Relaxed surfaces of LaSr5Sn4O14 (Cm)

Miller indices refer to the conventional cell with roughly a = 5.7 Å, b = 20.7 Å, c = 5.8 Å, beta = 90.1°. A slab's termination, or an adsorbate's site, needn't be the most stable one. Unless it was free, the lattice is the bulk crystal's, which may come from another functional.

A (010) slab with La2Sn8Sr2O12 beyond the crystal's formula (La4O40Sn16Sr12), relaxed in r2SCAN+rVV10:
72
Lattice="5.767 0 0 0.0109 11.5933 0 0 0 30.2031" pbc="T T F"
Sn 2.626 0.002 7.342
Sn 0.01 2.713 7.823
Sn 2.743 5.727 7.817
Sn 0.122 8.731 7.9
O 1.481 4.233 8.389
O 1.285 7.107 8.424
O 1.336 1.276 8.452
O 1.601 10.086 8.498
O 4.137 0.563 8.62
Sr 2.838 2.552 9.939
O 5.275 3.104 9.859
La 0.057 5.544 9.947
O 3.398 5.889 9.851
O 5.262 8.876 9.951
La 0.058 11.437 9.983
Sr 2.775 8.52 10.062
O 1.624 4.15 11.548
O 1.12 1.305 11.633
O 1.185 6.913 11.574
O 1.522 9.787 11.814
Sn 5.719 2.919 11.943
Sn 2.896 5.742 11.927
Sn 2.978 11.478 11.9
O 4.608 4.637 12.07
Sn 5.705 8.586 12.069
O 4.128 1.731 12.189
O 4.02 7.425 12.159
O 4.572 10.183 12.582
Sr 0.076 0.233 13.832
Sr 2.778 2.951 13.799
O 2.605 5.56 13.927
Sr 0.085 5.785 13.889
Sr 2.801 8.8 13.866
O 2.553 0.035 13.955
O 0.284 2.943 13.988
O 0.362 8.247 14.044
O 5.436 0.035 16.248
O 3.167 2.943 16.215
O 3.246 8.247 16.159
O 5.489 5.56 16.276
Sr 2.969 5.785 16.314
Sr 5.684 8.8 16.337
Sr 2.959 0.233 16.371
Sr 5.662 2.951 16.404
O 1.688 10.183 17.621
O 1.244 1.731 18.014
O 1.136 7.425 18.044
O 1.725 4.637 18.133
Sn 2.822 8.586 18.134
Sn 2.835 2.919 18.26
Sn 0.013 5.742 18.276
Sn 0.095 11.478 18.303
O 4.406 9.787 18.389
O 4.004 1.305 18.57
O 4.068 6.913 18.629
O 4.508 4.15 18.655
Sr 5.659 8.52 20.141
La 2.942 11.437 20.22
Sr 5.721 2.552 20.264
O 2.392 3.104 20.344
La 2.941 5.544 20.256
O 2.379 8.876 20.252
O 0.515 5.889 20.352
O 1.253 0.563 21.583
O 4.485 10.086 21.705
O 4.219 1.276 21.751
O 4.364 4.233 21.814
O 4.169 7.107 21.779
Sn 3.006 8.731 22.303
Sn 2.894 2.713 22.38
Sn 5.626 5.727 22.386
Sn 5.51 0.002 22.861

A (010) slab with La2Sn8Sr2O14 beyond the crystal's formula (La4O42Sn16Sr12), relaxed in r2SCAN+rVV10:
74
Lattice="5.767 0 0 0.0109 11.5933 0 0 0 30.5799" pbc="T T F"
Sn 0.273 8.767 7.393
Sn 2.98 11.42 7.926
Sn 0.015 2.859 8.114
Sn 2.761 5.766 8.069
O 4.488 9.886 8.302
O 1.269 7.109 8.537
O 1.576 10.001 8.466
O 1.084 1.266 8.749
O 1.488 4.284 8.662
Sr 2.945 8.617 10.036
La 0.053 11.108 9.994
O 3.369 0.092 10.091
Sr 2.734 2.655 10.139
O 5.188 3.214 10.123
La 0.089 5.856 10.217
O 3.388 5.99 10.166
O 5.445 8.446 10.34
O 1.206 1.241 11.802
O 1.572 4.213 11.803
O 1.61 9.994 11.811
O 1.338 7.028 12.029
Sn 2.889 0.013 12.114
Sn 5.716 2.885 12.095
Sn 2.944 5.768 12.226
Sn 5.771 8.65 12.269
O 4.1 1.643 12.371
O 4.528 4.521 12.437
O 4.499 10.308 12.358
O 4.224 7.318 12.673
Sr 0.043 0.138 13.98
Sr 2.805 2.976 14.021
Sr 0.098 5.81 14.047
Sr 2.852 8.906 13.988
O 0.289 2.784 14.134
O 2.558 5.527 14.216
O 0.377 8.771 14.239
O 2.593 11.562 14.152
O 3.26 8.771 16.341
O 3.173 2.784 16.446
O 5.442 5.527 16.364
O 5.477 11.562 16.428
Sr 2.982 5.81 16.532
Sr 2.926 0.138 16.6
Sr 5.688 2.976 16.559
Sr 5.736 8.906 16.592
O 1.341 7.318 17.906
O 1.645 4.521 18.143
O 1.216 1.643 18.209
O 1.616 10.308 18.222
Sn 2.887 8.65 18.311
Sn 0.061 5.768 18.354
Sn 0.005 0.013 18.466
Sn 2.832 2.885 18.485
O 4.222 7.028 18.551
O 4.089 1.241 18.778
O 4.455 4.213 18.777
O 4.494 9.994 18.769
O 2.561 8.446 20.24
Sr 5.617 2.655 20.441
La 2.973 5.856 20.363
O 0.504 5.99 20.414
O 0.485 0.092 20.489
O 2.304 3.214 20.457
Sr 0.062 8.617 20.544
La 2.937 11.108 20.586
O 3.968 1.266 21.831
O 4.371 4.284 21.918
O 4.152 7.109 22.043
O 4.459 10.001 22.114
O 1.604 9.886 22.278
Sn 2.898 2.859 22.466
Sn 5.645 5.766 22.511
Sn 0.097 11.42 22.654
Sn 3.156 8.767 23.187

A (010) slab with La2Sn8Sr2O14 beyond the crystal's formula (La4O42Sn16Sr12), relaxed in r2SCAN+rVV10:
74
Lattice="5.767 0 0 0.0109 11.5933 0 0 0 30.653" pbc="T T F"
Sn 2.614 5.862 7.472
Sn 5.659 8.49 7.953
Sn 0.068 2.884 8.148
Sn 2.797 11.568 8.092
O 4.313 6.807 8.364
O 1.341 7.137 8.525
O 1.448 4.334 8.593
O 1.322 1.36 8.719
O 1.56 10.101 8.724
La 5.68 5.753 10.045
O 3.483 0.126 10.119
Sr 2.831 8.313 10.073
O 5.335 8.804 10.128
O 5.315 3.134 10.238
La 0.138 11.323 10.178
Sr 2.778 2.957 10.261
O 3.314 5.52 10.4
O 1.254 1.212 11.836
O 1.246 7.041 11.821
O 1.63 9.963 11.823
O 1.509 4.164 12.148
Sn 2.943 11.558 12.135
Sn 5.762 8.663 12.154
Sn 5.701 2.866 12.269
Sn 2.889 5.73 12.308
O 4.131 1.577 12.429
O 4.187 7.374 12.401
O 4.568 10.321 12.369
O 4.411 4.389 12.792
Sr 0.055 5.98 14.032
Sr 2.849 8.774 14.025
Sr 0.083 0.027 14.058
Sr 2.789 2.846 14.072
O 0.315 8.67 14.185
O 2.626 11.449 14.168
O 0.327 2.555 14.252
O 2.525 5.975 14.273
O 3.21 2.555 16.401
O 5.409 5.975 16.38
O 3.199 8.67 16.468
O 5.509 11.449 16.486
Sr 2.967 0.027 16.595
Sr 5.672 2.846 16.581
Sr 2.938 5.98 16.621
Sr 5.733 8.774 16.629
O 1.527 4.389 17.861
O 1.248 1.577 18.224
Sn 0.006 5.73 18.345
O 1.303 7.374 18.252
O 1.684 10.321 18.284
Sn 2.818 2.866 18.384
O 4.392 4.164 18.505
Sn 2.878 8.663 18.499
Sn 0.059 11.558 18.518
O 4.137 1.212 18.817
O 4.13 7.041 18.832
O 4.514 9.963 18.83
O 0.431 5.52 20.253
Sr 5.662 2.957 20.392
O 2.431 3.134 20.415
O 0.599 0.126 20.534
O 2.452 8.804 20.525
La 3.022 11.323 20.475
La 2.797 5.753 20.608
Sr 5.714 8.313 20.58
O 4.205 1.36 21.934
O 4.444 10.101 21.929
O 4.331 4.334 22.06
O 4.225 7.137 22.128
O 1.429 6.807 22.289
Sn 2.952 2.884 22.505
Sn 5.68 11.568 22.561
Sn 2.776 8.49 22.7
Sn 5.497 5.862 23.181

A (010) slab with Sn4Sr4O8 beyond the crystal's formula (LaO22Sn8Sr9), relaxed in r2SCAN+rVV10:
40
Lattice="5.767 0 0 0.0054 5.7967 0 0 0 32.3235" pbc="T T F"
Sn 2.951 0.044 7.769
Sn 5.707 2.942 7.772
O 4.241 1.563 8.258
O 4.419 4.461 8.259
Sr 0.01 0.165 9.711
Sr 2.879 3.06 9.71
O 0.43 2.816 9.837
O 2.462 5.711 9.831
O 3.264 2.773 12.072
O 5.403 5.677 12.07
Sr 2.909 0.17 12.213
Sr 5.742 3.087 12.213
O 1.205 1.669 13.854
O 1.68 4.578 13.885
Sn 2.876 2.878 14.093
Sn 5.771 5.795 14.095
O 4.078 1.198 14.499
O 4.492 4.172 14.485
O 0.467 0.074 16.162
Sr 5.739 2.702 16.162
O 2.488 3.036 16.162
La 2.907 5.545 16.162
O 4.078 1.198 17.824
O 4.492 4.172 17.838
Sn 2.876 2.878 18.231
Sn 5.771 5.795 18.229
O 1.68 4.578 18.439
O 1.205 1.669 18.47
Sr 2.909 0.17 20.111
Sr 5.742 3.087 20.11
O 3.264 2.773 20.251
O 5.403 5.677 20.254
O 0.43 2.816 22.487
O 2.462 5.711 22.493
Sr 0.01 0.165 22.613
Sr 2.879 3.06 22.613
O 4.241 1.563 24.065
O 4.419 4.461 24.064
Sn 2.951 0.044 24.554
Sn 5.707 2.942 24.551

A (010) slab with La2Sn6Sr2O12 beyond the crystal's formula (La4O40Sn14Sr12), relaxed in r2SCAN+rVV10:
70
Lattice="5.767 0 0 0.0109 11.5933 0 0 0 30.2031" pbc="T T F"
Sn 5.745 2.922 7.906
Sn 2.801 5.714 7.891
Sn 5.757 8.53 7.9
O 1.266 9.952 8.41
O 1.072 1.392 8.488
O 1.468 4.276 8.491
O 1.335 7.052 8.459
La 0.199 11.392 9.815
Sr 2.765 2.512 9.872
O 3.442 5.898 9.943
Sr 2.786 8.722 9.884
O 5.195 3.163 9.991
O 5.26 8.577 10.026
La 0.084 5.662 10.07
O 3.512 11.564 10.067
O 1.291 1.271 11.624
O 1.609 4.199 11.597
O 1.324 7.047 11.668
O 1.56 10.003 11.67
Sn 5.755 2.881 11.968
Sn 2.95 5.772 11.978
Sn 5.755 8.663 12.018
Sn 2.986 11.567 11.994
O 4.196 1.61 12.323
O 4.566 4.541 12.274
O 4.223 7.325 12.352
O 4.498 10.219 12.404
Sr 0.099 0.145 13.818
Sr 2.852 3.033 13.829
Sr 2.86 8.814 13.831
Sr 0.099 5.912 13.87
O 0.379 2.827 13.982
O 2.568 5.639 13.982
O 0.409 8.536 14.015
O 2.578 11.527 13.995
O 3.262 2.827 16.221
O 5.452 5.639 16.221
O 3.293 8.536 16.188
O 5.461 11.527 16.208
Sr 2.983 5.912 16.333
Sr 2.982 0.145 16.385
Sr 5.735 3.033 16.375
Sr 5.744 8.814 16.372
O 1.615 10.219 17.799
O 1.312 1.61 17.88
O 1.683 4.541 17.929
O 1.339 7.325 17.851
Sn 2.872 2.881 18.236
Sn 0.067 5.772 18.225
Sn 2.871 8.663 18.185
Sn 0.102 11.567 18.209
O 4.208 7.047 18.535
O 4.443 10.003 18.533
O 4.175 1.271 18.579
O 4.492 4.199 18.606
La 2.968 5.662 20.133
O 0.628 11.564 20.136
O 2.312 3.163 20.212
O 2.377 8.577 20.177
Sr 5.648 2.512 20.331
O 0.559 5.898 20.26
Sr 5.67 8.722 20.319
La 3.083 11.392 20.388
O 3.956 1.392 21.715
O 4.351 4.276 21.712
O 4.219 7.052 21.744
O 4.15 9.952 21.793
Sn 2.861 2.922 22.297
Sn 5.684 5.714 22.312
Sn 2.874 8.53 22.303

A (010) slab with Sn4Sr8O12 beyond the crystal's formula (La2O40Sn12Sr18), relaxed in r2SCAN+rVV10:
72
Lattice="5.767 0 0 0.0109 11.5933 0 0 0 32.3235" pbc="T T F"
Sn 0.043 2.741 8.042
Sn 2.67 0.357 8.051
O 4.236 1.556 8.617
O 1.358 1.553 9.17
Sr 2.93 3.56 9.696
O 5.46 3.842 9.738
Sr 5.556 11.142 9.697
Sr 0.059 6.224 9.76
Sr 2.675 8.501 9.775
O 3.026 10.878 9.768
O 2.49 5.995 9.984
O 0.238 8.705 9.991
Sr 2.82 0.248 12.049
O 3.12 2.93 12.022
O 5.359 11.52 12.043
Sr 5.636 3.211 12.118
O 5.404 5.912 12.122
O 3.13 8.568 12.139
Sr 2.88 6.023 12.34
Sr 5.627 8.836 12.342
O 1.087 1.778 13.8
O 1.566 4.629 13.941
O 1.646 10.501 13.866
Sn 5.696 0.087 14.063
Sn 2.772 2.936 14.06
Sn 5.692 5.875 14.133
O 1.173 7.527 14.053
Sn 2.808 8.794 14.131
O 3.988 1.274 14.424
O 4.369 4.269 14.416
O 4.453 10.052 14.483
O 4.033 7.11 14.564
O 0.374 0.216 16.162
Sr 5.657 2.826 16.162
O 2.452 3.045 16.162
La 2.804 5.606 16.162
O 0.35 5.81 16.162
Sr 5.672 8.588 16.162
O 2.422 9.039 16.162
La 2.839 11.497 16.162
O 4.033 7.11 17.759
O 4.453 10.052 17.84
O 3.988 1.274 17.9
O 4.369 4.269 17.907
Sn 5.692 5.875 18.191
Sn 2.808 8.794 18.192
Sn 5.696 0.087 18.261
Sn 2.772 2.936 18.264
O 1.173 7.527 18.271
O 1.566 4.629 18.382
O 1.087 1.778 18.523
O 1.646 10.501 18.458
Sr 2.88 6.023 19.984
Sr 5.627 8.836 19.982
Sr 5.636 3.211 20.205
O 5.404 5.912 20.201
O 3.13 8.568 20.185
Sr 2.82 0.248 20.275
O 3.12 2.93 20.302
O 5.359 11.52 20.281
O 2.49 5.995 22.339
O 0.238 8.705 22.332
Sr 2.675 8.501 22.549
Sr 2.93 3.56 22.628
O 5.46 3.842 22.586
Sr 0.059 6.224 22.563
O 3.026 10.878 22.556
Sr 5.556 11.142 22.627
O 1.358 1.553 23.153
O 4.236 1.556 23.706
Sn 2.67 0.357 24.273
Sn 0.043 2.741 24.281

A (010) slab with La2Sn4Sr2O10 beyond the crystal's formula (La4O38Sn12Sr12), relaxed in r2SCAN+rVV10:
66
Lattice="5.767 0 0 0.0109 11.5933 0 0 0 30.2031" pbc="T T F"
Sn 5.759 8.585 7.904
Sn 2.825 11.484 7.872
O 1.521 9.949 8.429
O 1.443 1.226 8.495
O 0.957 6.943 8.532
O 3.505 0.118 9.945
Sr 2.723 8.244 9.854
La 0.171 11.548 9.883
Sr 2.839 2.743 9.962
La 5.738 5.538 10.014
O 5.186 8.912 9.954
O 5.377 3.134 10.059
O 3.41 5.715 10.064
O 1.302 1.244 11.632
O 1.235 7.043 11.634
O 1.626 9.98 11.56
O 1.613 4.181 11.731
Sn 5.741 8.721 11.931
Sn 2.96 11.557 11.95
Sn 5.746 2.891 12.023
Sn 2.926 5.771 12.027
O 4.148 1.608 12.247
O 4.169 7.416 12.24
O 4.545 10.333 12.309
O 4.513 4.504 12.456
Sr 0.091 0.121 13.849
Sr 2.844 3.01 13.836
Sr 0.071 6.034 13.84
Sr 2.852 8.847 13.814
O 0.377 2.697 14.011
O 2.537 5.808 14.017
O 0.357 8.649 13.962
O 2.578 11.474 13.967
O 3.261 2.697 16.192
O 5.42 5.808 16.186
O 3.24 8.649 16.241
O 5.462 11.474 16.236
Sr 2.974 0.121 16.354
Sr 5.728 3.01 16.367
Sr 2.955 6.034 16.363
Sr 5.735 8.847 16.389
O 1.63 4.504 17.747
O 1.662 10.333 17.894
O 1.265 1.608 17.956
O 1.286 7.416 17.963
Sn 2.863 2.891 18.18
Sn 0.042 5.771 18.176
Sn 2.857 8.721 18.272
Sn 0.076 11.557 18.253
O 4.496 4.181 18.472
O 4.185 1.244 18.571
O 4.118 7.043 18.569
O 4.51 9.98 18.643
O 2.494 3.134 20.144
O 0.526 5.715 20.139
Sr 5.723 2.743 20.241
La 2.855 5.538 20.189
O 2.302 8.912 20.249
O 0.622 0.118 20.258
Sr 5.607 8.244 20.349
La 3.055 11.548 20.32
O 4.326 1.226 21.708
O 3.841 6.943 21.671
O 4.405 9.949 21.774
Sn 2.875 8.585 22.299
Sn 5.708 11.484 22.331
